Relaxed structures from a DFT study of a vacancy of Be next to a vacancy of O in BeO (P63mc)

They can include metastable forms and reference structures, such as a clean host or a free molecule. Learned potentials proposed many of the starting structures, and made any amorphous part.

A periodic cell (149 Be and 149 O atoms), relaxed in r2SCAN:
298
Lattice="13.4541 0 0 -6.727 11.6516 0 0 0 13.1118" pbc="T T T"
Be 5.382 1.535 0.03
Be 8.07 1.535 0.03
Be -0.001 1.551 0.003
Be 2.682 1.552 0.006
Be 10.77 1.552 0.006
Be -1.341 3.89 0.005
Be 1.338 3.89 0.005
Be 4.018 3.916 0.024
Be 6.726 3.935 0.001
Be 9.433 3.916 0.024
Be -0.001 6.215 0.003
Be -1.351 8.539 -0.001
Be 1.348 8.539 -0.001
Be -5.387 10.865 -0.001
Be -2.697 10.863 0.005
Be -0.001 10.862 0.007
Be 2.695 10.863 0.005
Be 5.384 10.865 -0.001
O 5.378 1.547 1.66
O 8.073 1.547 1.66
O -0.001 1.553 1.652
O 2.689 1.552 1.652
O 10.762 1.552 1.652
O -1.346 3.883 1.652
O 1.344 3.883 1.652
O 4.035 3.881 1.659
O 6.726 3.852 1.675
O 9.416 3.881 1.659
O -2.687 6.215 1.653
O -0.001 6.215 1.654
O 2.685 6.215 1.653
O 5.366 6.219 1.676
O 8.086 6.219 1.676
O -4.035 8.547 1.65
O -1.346 8.546 1.651
O 1.343 8.546 1.651
O 4.032 8.547 1.65
O 6.726 8.544 1.651
O -5.383 10.875 1.651
O -2.692 10.875 1.652
O -0.001 10.874 1.654
O 2.689 10.875 1.652
O 5.38 10.875 1.651
Be 1.342 0.772 2.186
Be 4.029 0.771 2.19
Be 6.726 0.77 2.194
Be 9.423 0.771 2.19
Be 12.11 0.772 2.186
Be -0.001 3.106 2.187
Be 2.687 3.107 2.188
Be 5.383 3.106 2.196
Be 8.068 3.106 2.196
Be 10.764 3.107 2.188
Be -1.347 5.441 2.186
Be 1.344 5.441 2.186
Be 4.038 5.45 2.186
Be 6.726 5.441 2.152
Be 9.414 5.45 2.186
Be -2.695 7.768 2.182
Be -0.001 7.768 2.185
Be 2.692 7.768 2.182
Be 5.38 7.764 2.179
Be 8.071 7.764 2.179
Be -4.041 10.092 2.183
Be -1.349 10.094 2.187
Be 1.346 10.094 2.187
Be 4.038 10.092 2.183
Be 6.726 10.09 2.181
O 1.344 0.777 3.837
O 4.033 0.776 3.839
O 6.726 0.775 3.841
O 9.418 0.776 3.839
O 12.108 0.777 3.837
O -0.001 3.107 3.837
O 2.687 3.105 3.837
O 10.765 3.105 3.837
O -1.345 5.437 3.837
O 1.342 5.437 3.837
O 4.028 5.436 3.84
O 6.726 5.432 3.843
O 9.423 5.436 3.84
O -2.691 7.769 3.835
O -0.001 7.769 3.837
O 2.688 7.769 3.836
O 5.379 7.773 3.837
O 8.072 7.773 3.837
O -4.037 10.1 3.836
O -1.347 10.099 3.839
O 1.344 10.099 3.839
O 4.034 10.1 3.836
O 6.726 10.101 3.834
O 5.38 3.106 3.853
O 8.071 3.106 3.853
Be 5.377 1.547 4.366
Be 8.074 1.547 4.366
Be -0.001 1.553 4.37
Be 2.686 1.553 4.371
Be 10.766 1.553 4.371
Be -1.344 3.886 4.37
Be 1.342 3.886 4.37
Be 4.025 3.89 4.364
Be 6.726 3.893 4.362
Be 9.426 3.89 4.364
Be -2.689 6.218 4.37
Be -0.001 6.216 4.37
Be 2.687 6.218 4.37
Be 5.377 6.221 4.356
Be 8.074 6.221 4.356
Be -4.038 8.545 4.369
Be -1.348 8.543 4.371
Be 1.345 8.543 4.371
Be 4.036 8.545 4.369
Be 6.726 8.546 4.368
Be -5.384 10.873 4.37
Be -2.695 10.871 4.371
Be -0.001 10.87 4.372
Be 2.692 10.871 4.371
Be 5.382 10.873 4.37
O 5.378 1.549 6.022
O 8.073 1.549 6.022
O -0.001 1.554 6.022
O 2.689 1.554 6.024
O 10.762 1.554 6.024
O -1.345 3.884 6.021
O 1.343 3.884 6.021
O 4.027 3.882 6.015
O 9.424 3.882 6.015
O -2.688 6.218 6.018
O -0.001 6.217 6.021
O 2.685 6.218 6.019
O 5.374 6.223 6.009
O 8.077 6.223 6.009
O -4.033 8.55 6.018
O -1.346 8.548 6.023
O 1.343 8.548 6.023
O 4.03 8.55 6.018
O 6.726 8.55 6.015
O -5.382 10.877 6.021
O -2.691 10.877 6.024
O -0.001 10.878 6.025
O 2.689 10.877 6.024
O 5.38 10.877 6.021
O 6.726 3.886 6.07
Be 5.34 3.09 6.508
Be 8.111 3.09 6.508
Be 6.726 5.507 6.526
Be 1.342 0.774 6.556
Be 4.027 0.77 6.556
Be 6.726 0.771 6.554
Be 9.424 0.77 6.556
Be 12.11 0.774 6.556
Be -0.001 3.107 6.554
Be 2.68 3.108 6.555
Be 10.772 3.108 6.555
Be -1.346 5.442 6.557
Be 1.343 5.442 6.557
Be 4.029 5.448 6.555
Be 9.422 5.448 6.555
Be -2.693 7.77 6.56
Be -0.001 7.769 6.558
Be 2.69 7.77 6.56
Be 5.378 7.78 6.559
Be 8.074 7.78 6.559
Be -4.039 10.097 6.558
Be -1.348 10.096 6.558
Be 1.345 10.096 6.558
Be 4.037 10.097 6.558
Be 6.726 10.097 6.558
O 1.346 0.78 8.208
O 4.041 0.786 8.212
O 6.726 0.788 8.214
O 9.411 0.786 8.212
O 12.106 0.78 8.208
O -0.001 3.106 8.205
O 2.691 3.107 8.208
O 5.383 3.114 8.202
O 8.068 3.114 8.202
O 10.761 3.107 8.208
Be 6.726 3.917 8.235
O -1.343 5.437 8.204
O 1.34 5.437 8.204
O 4.022 5.428 8.188
O 9.429 5.428 8.188
O 6.726 5.453 8.187
O -2.691 7.769 8.207
O -0.001 7.77 8.207
O 2.688 7.769 8.207
O 5.379 7.78 8.189
O 8.072 7.78 8.189
O -4.035 10.106 8.205
O -1.345 10.104 8.209
O 1.342 10.104 8.209
O 4.032 10.105 8.205
O 6.726 10.105 8.205
Be -0.001 1.553 8.741
Be 2.684 1.555 8.739
Be 5.382 1.556 8.733
Be 8.07 1.556 8.733
Be 10.767 1.555 8.739
Be -1.342 3.89 8.736
Be 1.339 3.89 8.736
Be 4.024 3.906 8.734
Be 9.427 3.906 8.734
Be -0.001 6.216 8.743
Be -1.349 8.542 8.744
Be 1.346 8.542 8.744
Be 6.726 8.536 8.745
Be -5.385 10.871 8.743
Be -2.695 10.871 8.74
Be -0.001 10.872 8.744
Be 2.692 10.871 8.74
Be 5.382 10.871 8.743
Be -2.693 6.216 8.75
Be 2.69 6.216 8.75
Be 5.367 6.227 8.798
Be 8.085 6.227 8.798
Be -4.045 8.541 8.752
Be 4.042 8.541 8.752
O 5.253 6.267 10.339
O 8.199 6.267 10.339
O -0.001 1.554 10.393
O 2.689 1.555 10.397
O 5.385 1.581 10.399
O 8.066 1.581 10.399
O 10.763 1.555 10.397
O -1.336 3.884 10.389
O 1.334 3.884 10.389
O 4.027 3.874 10.389
O 9.424 3.874 10.389
O -2.658 6.211 10.393
O -0.001 6.217 10.393
O 2.656 6.211 10.393
O 6.726 8.542 10.383
O -4.022 8.568 10.391
O -1.341 8.553 10.392
O 1.338 8.553 10.392
O 4.02 8.568 10.391
O -5.383 10.877 10.392
O -2.688 10.88 10.392
O -0.001 10.894 10.397
O 2.685 10.88 10.392
O 5.38 10.877 10.392
Be 4.003 0.74 10.934
Be 9.448 0.74 10.934
Be 1.335 0.766 10.93
Be 6.726 0.777 10.95
Be 12.116 0.766 10.93
Be -0.001 3.106 10.929
Be 2.64 3.113 10.93
Be 10.811 3.113 10.93
Be -1.342 5.448 10.93
Be 1.339 5.448 10.93
Be 4.066 5.482 10.927
Be 9.386 5.483 10.927
Be 5.393 7.709 10.912
Be 8.058 7.709 10.912
Be -2.699 7.767 10.92
Be -0.001 7.769 10.927
Be 2.696 7.767 10.92
Be -4.045 10.086 10.928
Be -1.347 10.094 10.929
Be 1.344 10.094 10.929
Be 4.042 10.086 10.928
Be 6.726 10.074 10.924
Be 5.066 2.957 11.061
Be 8.385 2.957 11.061
O 1.344 0.776 12.579
O 4.036 0.777 12.577
O 6.726 0.777 12.587
O 9.415 0.777 12.577
O 12.108 0.776 12.579
O -0.001 3.105 12.578
O 2.688 3.107 12.577
O 5.37 3.096 12.572
O 8.081 3.096 12.572
O 10.764 3.107 12.577
O -1.342 5.435 12.582
O 1.34 5.435 12.582
O 4.025 5.432 12.584
O 9.426 5.432 12.584
O -2.69 7.768 12.577
O -0.001 7.768 12.579
O 2.688 7.768 12.577
O 5.381 7.764 12.578
O 8.071 7.764 12.578
O -4.037 10.1 12.579
O -1.346 10.099 12.579
O 1.344 10.099 12.579
O 4.034 10.1 12.579
O 6.726 10.096 12.576
O 6.726 5.413 12.72
Be -2.698 6.216 13.109
Be 2.695 6.216 13.109
Be 5.422 6.191 13.079
Be 8.03 6.191 13.079
Be -4.05 8.531 13.104
Be 4.047 8.531 13.104
Be 6.726 8.525 13.099

A periodic cell (149 Be and 149 O atoms, charge -1, net moment 1 μB), relaxed in r2SCAN:
298
Lattice="13.4541 0 0 -6.727 11.6516 0 0 0 13.1118" pbc="T T T"
Be -0.001 1.554 0
Be 2.69 1.556 0
Be 5.383 1.555 0.004
Be 8.07 1.555 0.004
Be 10.763 1.556 0
Be -1.347 3.887 0
Be 1.346 3.887 0
Be -0.001 6.213 0.001
Be -2.694 10.872 0.001
Be -0.001 10.872 0.001
Be 2.693 10.872 0.001
O 5.379 1.549 1.652
O 8.073 1.549 1.652
O -0.001 1.554 1.652
O 2.69 1.553 1.652
O 10.763 1.553 1.652
O -1.346 3.883 1.652
O 1.345 3.883 1.652
O 4.037 3.882 1.652
O 6.726 3.857 1.675
O 9.416 3.882 1.652
O -2.686 6.215 1.654
O -0.001 6.215 1.654
O 2.685 6.215 1.654
O 5.363 6.224 1.678
O 8.09 6.224 1.678
O -4.033 8.549 1.653
O -1.345 8.546 1.652
O 1.344 8.546 1.652
O 4.032 8.549 1.653
O 6.726 8.546 1.655
O -5.382 10.876 1.652
O -2.691 10.876 1.653
O -0.001 10.874 1.652
O 2.689 10.876 1.653
O 5.381 10.876 1.652
Be 6.726 5.44 2.148
Be 1.345 0.775 2.184
Be 4.035 0.776 2.185
Be 6.726 0.777 2.185
Be 9.418 0.776 2.185
Be 12.108 0.775 2.184
Be -0.001 3.108 2.185
Be 2.694 3.11 2.183
Be 5.386 3.108 2.188
Be 8.067 3.108 2.188
Be 10.759 3.11 2.183
Be -1.348 5.44 2.184
Be 1.347 5.44 2.184
Be 4.041 5.445 2.184
Be 9.412 5.445 2.184
Be -2.694 7.767 2.182
Be -0.001 7.768 2.184
Be 2.693 7.767 2.182
Be 5.38 7.762 2.183
Be 8.073 7.762 2.183
Be -4.038 10.095 2.183
Be -1.347 10.096 2.185
Be 1.346 10.096 2.185
Be 4.037 10.095 2.183
Be 6.726 10.092 2.182
O 1.345 0.778 3.837
O 4.035 0.777 3.837
O 6.726 0.776 3.837
O 9.418 0.777 3.837
O 12.108 0.778 3.837
O -0.001 3.107 3.837
O 2.689 3.106 3.836
O 5.378 3.104 3.844
O 8.075 3.104 3.844
O 10.764 3.106 3.836
O -1.345 5.437 3.837
O 1.343 5.437 3.837
O 4.031 5.435 3.842
O 6.726 5.436 3.836
O 9.422 5.435 3.842
O -2.69 7.769 3.837
O -0.001 7.768 3.837
O 2.689 7.769 3.837
O 5.38 7.772 3.842
O 8.073 7.772 3.842
O -4.036 10.1 3.837
O -1.346 10.098 3.837
O 1.345 10.098 3.837
O 4.035 10.1 3.837
O 6.726 10.102 3.836
Be -0.001 1.554 4.371
Be 2.69 1.554 4.371
Be 5.38 1.554 4.37
Be 8.073 1.554 4.37
Be 10.763 1.554 4.371
Be -1.346 3.885 4.371
Be 1.345 3.885 4.371
Be 4.034 3.886 4.37
Be 6.726 3.891 4.364
Be 9.419 3.886 4.37
Be -2.693 6.214 4.372
Be -0.001 6.214 4.371
Be 2.691 6.214 4.372
Be 5.385 6.214 4.367
Be 8.068 6.214 4.367
Be -4.039 8.543 4.372
Be -1.348 8.543 4.372
Be 1.346 8.543 4.372
Be 4.038 8.543 4.372
Be 6.726 8.544 4.372
Be -5.383 10.874 4.371
Be -2.693 10.874 4.371
Be -0.001 10.874 4.371
Be 2.692 10.874 4.371
Be 5.382 10.874 4.371
O -0.001 1.554 6.022
O 2.69 1.553 6.022
O 5.381 1.552 6.023
O 8.071 1.552 6.023
O 10.762 1.553 6.022
O -1.346 3.883 6.022
O 1.345 3.883 6.022
O 4.034 3.881 6.02
O 6.726 3.884 6.025
O 9.418 3.881 6.02
O -2.689 6.216 6.02
O -0.001 6.215 6.021
O 2.688 6.216 6.02
O 5.382 6.214 6.02
O 8.071 6.214 6.02
O -4.034 8.547 6.02
O -1.345 8.546 6.023
O 1.344 8.546 6.023
O 4.032 8.547 6.02
O 6.726 8.549 6.017
O -5.382 10.877 6.021
O -2.69 10.876 6.022
O -0.001 10.875 6.023
O 2.689 10.876 6.022
O 5.38 10.877 6.021
Be 5.377 3.108 6.542
Be 8.075 3.108 6.542
Be 1.345 0.776 6.558
Be 4.034 0.776 6.557
Be 6.726 0.776 6.557
Be 9.418 0.776 6.557
Be 12.108 0.776 6.558
Be -0.001 3.108 6.557
Be 2.69 3.109 6.558
Be 10.762 3.109 6.558
Be -1.347 5.44 6.559
Be 1.346 5.44 6.559
Be 4.037 5.441 6.561
Be 9.416 5.441 6.561
Be 6.726 5.45 6.567
Be -2.694 7.767 6.562
Be -0.001 7.768 6.559
Be 2.693 7.767 6.562
Be 5.383 7.769 6.563
Be 8.07 7.769 6.563
Be -4.038 10.096 6.559
Be -1.347 10.097 6.558
Be 1.346 10.097 6.558
Be 4.037 10.096 6.559
Be 6.726 10.095 6.56
O 1.346 0.78 8.207
O 4.038 0.78 8.208
O 6.726 0.778 8.209
O 9.415 0.78 8.208
O 12.107 0.78 8.207
O -0.001 3.107 8.207
O 2.691 3.106 8.208
O 5.385 3.107 8.206
O 8.068 3.107 8.206
O 10.762 3.106 8.208
O -1.342 5.436 8.204
O 1.341 5.436 8.204
O 4.023 5.428 8.191
O 6.726 5.427 8.221
O 9.43 5.428 8.191
O -2.691 7.768 8.208
O -0.001 7.768 8.207
O 2.69 7.768 8.208
O 5.383 7.78 8.191
O 8.07 7.78 8.191
O -4.035 10.104 8.205
O -1.346 10.1 8.208
O 1.344 10.1 8.208
O 4.034 10.104 8.205
O 6.726 10.106 8.205
Be 6.726 3.895 8.639
Be -0.001 1.554 8.742
Be 2.69 1.556 8.743
Be 5.383 1.554 8.742
Be 8.07 1.554 8.742
Be 10.763 1.556 8.743
Be -1.347 3.887 8.742
Be 1.345 3.887 8.742
Be 4.036 3.899 8.742
Be 9.416 3.899 8.742
Be -0.001 6.213 8.745
Be -1.349 8.541 8.745
Be 1.348 8.541 8.745
Be 6.726 8.535 8.747
Be -5.384 10.872 8.744
Be -2.694 10.874 8.744
Be -0.001 10.872 8.744
Be 2.693 10.874 8.744
Be 5.382 10.872 8.744
Be -2.697 6.211 8.753
Be 2.696 6.211 8.753
Be 5.376 6.219 8.804
Be 8.076 6.219 8.804
Be -4.046 8.54 8.754
Be 4.045 8.54 8.754
O 5.247 6.283 10.343
O 8.206 6.283 10.343
O -0.001 1.555 10.393
O 2.69 1.555 10.394
O 5.379 1.552 10.393
O 8.073 1.552 10.393
O 10.763 1.555 10.394
O -1.345 3.881 10.392
O 1.344 3.881 10.392
O 4.048 3.877 10.388
O 9.404 3.877 10.388
O -2.657 6.211 10.394
O -0.001 6.213 10.393
O 2.656 6.211 10.394
O -1.341 8.549 10.393
O 1.34 8.549 10.393
O 6.726 8.55 10.386
O -4.019 8.574 10.393
O 4.018 8.574 10.393
O -5.382 10.88 10.393
O -2.688 10.883 10.393
O -0.001 10.88 10.394
O 2.686 10.883 10.393
O 5.381 10.88 10.393
Be 1.343 0.774 10.927
Be 4.027 0.769 10.931
Be 6.726 0.778 10.933
Be 9.426 0.769 10.931
Be 12.11 0.774 10.927
Be -0.001 3.107 10.927
Be 2.688 3.113 10.928
Be 10.764 3.113 10.928
Be -1.345 5.442 10.929
Be 1.344 5.442 10.929
Be 4.075 5.47 10.922
Be 9.378 5.47 10.922
Be 5.391 7.717 10.915
Be 8.062 7.717 10.915
Be -2.7 7.765 10.92
Be -0.001 7.767 10.926
Be 2.699 7.765 10.92
Be -4.038 10.094 10.927
Be -1.347 10.096 10.927
Be 1.346 10.096 10.927
Be 4.037 10.094 10.927
Be 6.726 10.081 10.924
Be 5.317 3.073 10.955
Be 8.136 3.073 10.955
O 1.345 0.779 12.579
O 4.036 0.778 12.579
O 6.726 0.775 12.579
O 9.417 0.778 12.579
O 12.108 0.779 12.579
O -0.001 3.106 12.579
O 2.69 3.107 12.577
O 5.38 3.102 12.564
O 8.073 3.102 12.564
O 10.762 3.107 12.577
O -1.342 5.436 12.583
O 1.341 5.436 12.583
O 4.028 5.435 12.583
O 9.425 5.435 12.583
O -2.69 7.768 12.578
O -0.001 7.768 12.579
O 2.689 7.768 12.578
O 5.38 7.772 12.581
O 8.072 7.772 12.581
O -4.036 10.103 12.581
O -1.346 10.099 12.579
O 1.345 10.099 12.579
O 4.035 10.103 12.581
O 6.726 10.101 12.578
O 6.726 5.427 12.733
Be 4.039 3.902 13.109
Be 6.726 3.933 13.095
Be 9.414 3.902 13.109
Be -2.701 6.212 13.107
Be 2.7 6.212 13.107
Be 5.421 6.193 13.079
Be 8.032 6.193 13.079
Be -4.049 8.535 13.104
Be -1.35 8.54 13.109
Be 1.349 8.54 13.109
Be 4.047 8.535 13.104
Be 6.726 8.528 13.101
Be -5.385 10.87 13.11
Be 5.383 10.87 13.11

A periodic cell (149 Be and 149 O atoms, charge -2), relaxed in r2SCAN:
298
Lattice="13.4541 0 0 -6.727 11.6516 0 0 0 13.1118" pbc="T T T"
O 6.726 3.884 1.65
O 5.379 1.549 1.656
O 8.072 1.549 1.656
O -0.001 1.553 1.651
O 2.688 1.553 1.65
O 10.763 1.553 1.65
O -1.345 3.884 1.65
O 1.343 3.884 1.65
O 4.03 3.886 1.656
O 9.421 3.886 1.656
O -2.689 6.216 1.651
O -0.001 6.215 1.651
O 2.686 6.216 1.651
O 5.376 6.218 1.656
O 8.075 6.218 1.656
O -4.037 8.546 1.65
O -1.346 8.544 1.651
O 1.344 8.544 1.651
O 4.034 8.546 1.65
O 6.726 8.546 1.65
O -5.383 10.875 1.651
O -2.693 10.873 1.65
O -0.001 10.871 1.651
O 2.69 10.873 1.65
O 5.381 10.875 1.651
Be 1.346 0.778 2.187
Be 4.038 0.779 2.187
Be 6.726 0.779 2.186
Be 9.414 0.779 2.187
Be 12.105 0.778 2.187
Be -0.001 3.108 2.186
Be 2.693 3.109 2.187
Be 5.388 3.112 2.183
Be 8.064 3.112 2.183
Be 10.759 3.109 2.187
Be -1.348 5.437 2.185
Be 1.345 5.437 2.185
Be 4.037 5.437 2.186
Be 6.726 5.429 2.183
Be 9.415 5.437 2.186
Be -2.693 7.767 2.185
Be -0.001 7.768 2.186
Be 2.69 7.767 2.185
Be 5.381 7.764 2.187
Be 8.071 7.764 2.187
Be -4.037 10.098 2.186
Be -1.346 10.1 2.185
Be 1.344 10.1 2.185
Be 4.034 10.098 2.186
Be 6.726 10.096 2.187
O 1.343 0.776 3.837
O 4.031 0.775 3.833
O 6.726 0.772 3.83
O 9.42 0.775 3.833
O 12.108 0.776 3.837
O -0.001 3.106 3.835
O 2.686 3.105 3.833
O 5.38 3.107 3.833
O 8.072 3.107 3.833
O 10.766 3.105 3.833
O -1.346 5.438 3.835
O 1.343 5.438 3.835
O 4.031 5.44 3.83
O 6.726 5.438 3.833
O 9.42 5.44 3.83
O -2.692 7.769 3.835
O -0.001 7.768 3.835
O 2.689 7.769 3.835
O 5.38 7.772 3.833
O 8.071 7.772 3.833
O -4.038 10.099 3.835
O -1.347 10.097 3.835
O 1.345 10.097 3.835
O 4.036 10.099 3.835
O 6.726 10.099 3.837
Be -0.001 1.554 4.375
Be 2.693 1.556 4.378
Be 5.383 1.558 4.379
Be 8.069 1.558 4.379
Be 10.758 1.556 4.378
Be -1.349 3.883 4.376
Be 1.347 3.883 4.376
Be 4.04 3.884 4.379
Be 6.726 3.884 4.399
Be 9.411 3.884 4.379
Be -2.696 6.212 4.375
Be -0.001 6.213 4.374
Be 2.693 6.212 4.375
Be 5.383 6.21 4.379
Be 8.069 6.21 4.379
Be -4.04 8.543 4.376
Be -1.348 8.545 4.374
Be 1.345 8.545 4.374
Be 4.037 8.543 4.376
Be 6.726 8.54 4.378
Be -5.383 10.875 4.375
Be -2.692 10.878 4.376
Be -0.001 10.88 4.375
Be 2.689 10.878 4.376
Be 5.38 10.875 4.375
O 5.382 1.538 6.004
O 8.07 1.538 6.004
O -0.001 1.554 6.022
O 2.69 1.554 6.023
O 10.762 1.554 6.023
O -1.343 3.886 6.019
O 1.34 3.886 6.019
O 4.022 3.893 6.004
O 6.726 3.884 6.025
O 9.429 3.893 6.004
O -2.685 6.218 6.019
O -0.001 6.216 6.021
O 2.683 6.218 6.019
O 5.366 6.221 6.004
O 8.085 6.221 6.004
O -4.034 8.547 6.019
O -1.346 8.544 6.021
O 1.343 8.544 6.021
O 4.031 8.547 6.019
O 6.726 8.545 6.023
O -5.383 10.875 6.022
O -2.692 10.871 6.019
O -0.001 10.867 6.019
O 2.69 10.871 6.019
O 5.38 10.875 6.022
Be 1.349 0.78 6.562
Be 4.047 0.784 6.57
Be 6.726 0.789 6.562
Be 9.404 0.784 6.57
Be 12.103 0.78 6.562
Be -0.001 3.111 6.562
Be 2.702 3.114 6.57
Be 5.39 3.113 6.619
Be 8.061 3.113 6.619
Be 10.75 3.114 6.57
Be -1.35 5.437 6.56
Be 1.347 5.437 6.56
Be 4.045 5.432 6.562
Be 6.726 5.426 6.618
Be 9.406 5.432 6.562
Be -2.694 7.765 6.56
Be -0.001 7.768 6.558
Be 2.691 7.765 6.56
Be 5.38 7.754 6.57
Be 8.071 7.754 6.57
Be -4.034 10.096 6.562
Be -1.346 10.101 6.56
Be 1.343 10.101 6.56
Be 4.032 10.096 6.562
Be 6.726 10.093 6.562
O 4.019 0.746 8.21
O 9.433 0.746 8.21
O 1.34 0.775 8.208
O 6.726 0.77 8.2
O 12.111 0.775 8.208
O 5.244 3.028 8.157
O 8.208 3.028 8.157
O -0.001 3.109 8.21
O 2.655 3.109 8.21
O 10.796 3.109 8.21
O -1.343 5.441 8.208
O 1.341 5.441 8.208
O 4.029 5.441 8.2
O 9.423 5.441 8.2
O 6.726 5.595 8.157
O -2.687 7.769 8.208
O -0.001 7.768 8.207
O 2.685 7.769 8.208
O 5.362 7.797 8.21
O 8.09 7.797 8.21
O -4.036 10.097 8.21
O -1.345 10.093 8.208
O 1.343 10.093 8.208
O 4.033 10.097 8.21
O 6.726 10.103 8.208
Be -0.001 1.556 8.739
Be 2.701 1.561 8.734
Be 5.391 1.608 8.732
Be 8.06 1.608 8.732
Be 10.75 1.561 8.734
Be -1.35 3.882 8.742
Be 1.347 3.882 8.742
Be 4.087 3.866 8.732
Be 9.364 3.866 8.732
Be -2.708 6.205 8.739
Be -0.001 6.213 8.741
Be 2.705 6.205 8.739
Be 5.422 6.178 8.732
Be 8.03 6.178 8.732
Be -4.041 8.543 8.742
Be -1.348 8.545 8.741
Be 1.345 8.545 8.741
Be 4.038 8.543 8.742
Be 6.726 8.531 8.734
Be -5.381 10.874 8.739
Be -2.692 10.879 8.742
Be -0.001 10.893 8.739
Be 2.689 10.879 8.742
Be 5.379 10.874 8.739
O -0.001 1.555 10.394
O 2.693 1.555 10.393
O 5.392 1.571 10.399
O 8.059 1.571 10.399
O 10.759 1.555 10.393
O -1.349 3.886 10.398
O 1.347 3.886 10.398
O 4.056 3.886 10.399
O 9.395 3.886 10.399
O -2.694 6.213 10.395
O -0.001 6.215 10.395
O 2.691 6.213 10.395
O 5.389 6.195 10.399
O 8.062 6.195 10.399
O -4.037 8.542 10.398
O -1.346 8.544 10.395
O 1.343 8.544 10.395
O 4.035 8.542 10.398
O 6.726 8.541 10.393
O -5.382 10.875 10.394
O -2.689 10.876 10.398
O -0.001 10.877 10.395
O 2.687 10.876 10.398
O 5.379 10.874 10.394
Be 1.351 0.781 10.921
Be 4.055 0.8 10.918
Be 6.726 0.805 10.916
Be 9.396 0.8 10.918
Be 12.101 0.781 10.921
Be -0.001 3.111 10.924
Be 2.72 3.113 10.918
Be 10.732 3.113 10.918
Be 5.504 3.179 10.901
Be 7.947 3.179 10.901
Be 6.726 5.294 10.901
Be -1.354 5.436 10.923
Be 1.351 5.436 10.923
Be 4.06 5.423 10.916
Be 9.392 5.423 10.916
Be 5.39 7.739 10.918
Be 8.061 7.739 10.918
Be -2.697 7.762 10.923
Be -0.001 7.768 10.924
Be 2.694 7.762 10.923
Be -4.035 10.096 10.924
Be -1.344 10.105 10.923
Be 1.342 10.105 10.923
Be 4.032 10.096 10.924
Be 6.726 10.091 10.921
O 1.344 0.777 12.578
O 4.033 0.774 12.579
O 6.726 0.775 12.583
O 9.418 0.774 12.579
O 12.108 0.777 12.578
O -0.001 3.107 12.579
O 2.686 3.107 12.579
O 5.363 3.097 12.606
O 8.088 3.098 12.606
O 10.765 3.107 12.579
O -1.346 5.438 12.579
O 1.343 5.438 12.579
O 4.033 5.439 12.583
O 9.418 5.439 12.583
O 6.726 5.457 12.606
O -2.691 7.768 12.579
O -0.001 7.768 12.579
O 2.688 7.768 12.579
O 5.379 7.771 12.579
O 8.073 7.771 12.579
O -4.038 10.098 12.579
O -1.347 10.097 12.579
O 1.344 10.097 12.579
O 4.035 10.098 12.579
O 6.726 10.099 12.578
Be -0.001 1.554 13.109
Be 2.694 1.556 13.107
Be 5.38 1.561 13.108
Be 8.071 1.561 13.108
Be 10.758 1.556 13.107
Be -1.35 3.882 13.107
Be 1.347 3.882 13.107
Be 4.041 3.88 13.108
Be 6.726 3.884 13.053
Be 9.41 3.88 13.108
Be -2.698 6.211 13.108
Be -0.001 6.213 13.11
Be 2.695 6.211 13.108
Be 5.387 6.211 13.108
Be 8.065 6.211 13.108
Be -4.041 8.542 13.107
Be -1.348 8.545 13.11
Be 1.345 8.545 13.11
Be 4.038 8.542 13.107
Be 6.726 8.54 13.107
Be -5.383 10.875 13.109
Be -2.692 10.879 13.107
Be -0.001 10.882 13.108
Be 2.689 10.879 13.107
Be 5.38 10.875 13.109
